Relaxed structures: Ti2Pt6B

In Ti2Pt6B, every Ti atom was replaced by V, Zr or Hf. Each began in the structure of Ti2Pt6B, and the atoms and the lattice relaxed within its symmetry.

Ti2Pt6B (Fm-3m), spin-polarized, unstable to distortion according to a learned potential, relaxed in GAM (VASP):
{"group": "Fm-3m", "cell": {"a": 8.133}, "sites": [["B", "4a", 0, 0, 0], ["Pt", "24e", 0, 0, 0.256], ["Ti", "8c", 0.25, 0.25, 0.25]]}

V2Pt6B (Fm-3m), spin-polarized, relaxed in r2SCAN (VASP):
{"group": "Fm-3m", "cell": {"a": 8.059}, "sites": [["B", "4a", 0, 0, 0], ["Pt", "24e", 0, 0, 0.2579], ["V", "8c", 0.25, 0.25, 0.25]]}

V2Pt6B (Fm-3m), spin-polarized, relaxed in PBEsol (Quantum ESPRESSO):
{"group": "Fm-3m", "cell": {"a": 7.986}, "sites": [["B", "4a", 0, 0, 0], ["Pt", "24e", 0, 0, 0.2585], ["V", "8c", 0.25, 0.25, 0.25]]}

V2Pt6B (Fm-3m), spin-polarized, relaxed in GAM (VASP):
{"group": "Fm-3m", "cell": {"a": 8.099}, "sites": [["B", "4a", 0, 0, 0], ["Pt", "24e", 0, 0, 0.2557], ["V", "8c", 0.25, 0.25, 0.25]]}

Zr2Pt6B (Fm-3m), unstable to distortion according to a learned potential, relaxed in PBEsol (Quantum ESPRESSO):
{"group": "Fm-3m", "cell": {"a": 8.204}, "sites": [["B", "4a", 0, 0, 0], ["Pt", "24e", 0, 0, 0.2596], ["Zr", "8c", 0.25, 0.25, 0.25]]}

Zr2Pt6B (Fm-3m), unstable to distortion according to a learned potential, relaxed in GAM (VASP):
{"group": "Fm-3m", "cell": {"a": 8.31}, "sites": [["B", "4a", 0, 0, 0], ["Pt", "24e", 0, 0, 0.2551], ["Zr", "8c", 0.25, 0.25, 0.25]]}

Hf2Pt6B (Fm-3m), unstable to distortion according to a learned potential, relaxed in r2SCAN (VASP):
{"group": "Fm-3m", "cell": {"a": 8.236}, "sites": [["B", "4a", 0, 0, 0], ["Hf", "8c", 0.25, 0.25, 0.25], ["Pt", "24e", 0, 0, 0.2578]]}

Hf2Pt6B (Fm-3m), unstable to distortion according to a learned potential, relaxed in PBEsol (Quantum ESPRESSO):
{"group": "Fm-3m", "cell": {"a": 8.184}, "sites": [["B", "4a", 0, 0, 0], ["Hf", "8c", 0.25, 0.25, 0.25], ["Pt", "24e", 0, 0, 0.2586]]}

Hf2Pt6B (Fm-3m), unstable to distortion according to a learned potential, relaxed in GAM (VASP):
{"group": "Fm-3m", "cell": {"a": 8.279}, "sites": [["B", "4a", 0, 0, 0], ["Hf", "8c", 0.25, 0.25, 0.25], ["Pt", "24e", 0, 0, 0.2545]]}

Hf2Pt6B (Fm-3m), held on the lattice of Ti2Pt6B, relaxed in r2SCAN (VASP):
{"group": "Fm-3m", "cell": {"a": 8.097}, "sites": [["B", "4a", 0, 0, 0], ["Hf", "8c", 0.25, 0.25, 0.25], ["Pt", "24e", 0, 0, 0.2586]]}

Hf2Pt6B (Fm-3m), held on the lattice of Ti2Pt6B, relaxed in PBEsol (Quantum ESPRESSO):
{"group": "Fm-3m", "cell": {"a": 8.028}, "sites": [["B", "4a", 0, 0, 0], ["Hf", "8c", 0.25, 0.25, 0.25], ["Pt", "24e", 0, 0, 0.2593]]}

Hf2Pt6B (Fm-3m), held on the lattice of Ti2Pt6B, relaxed in GAM (VASP):
{"group": "Fm-3m", "cell": {"a": 8.134}, "sites": [["B", "4a", 0, 0, 0], ["Hf", "8c", 0.25, 0.25, 0.25], ["Pt", "24e", 0, 0, 0.2558]]}
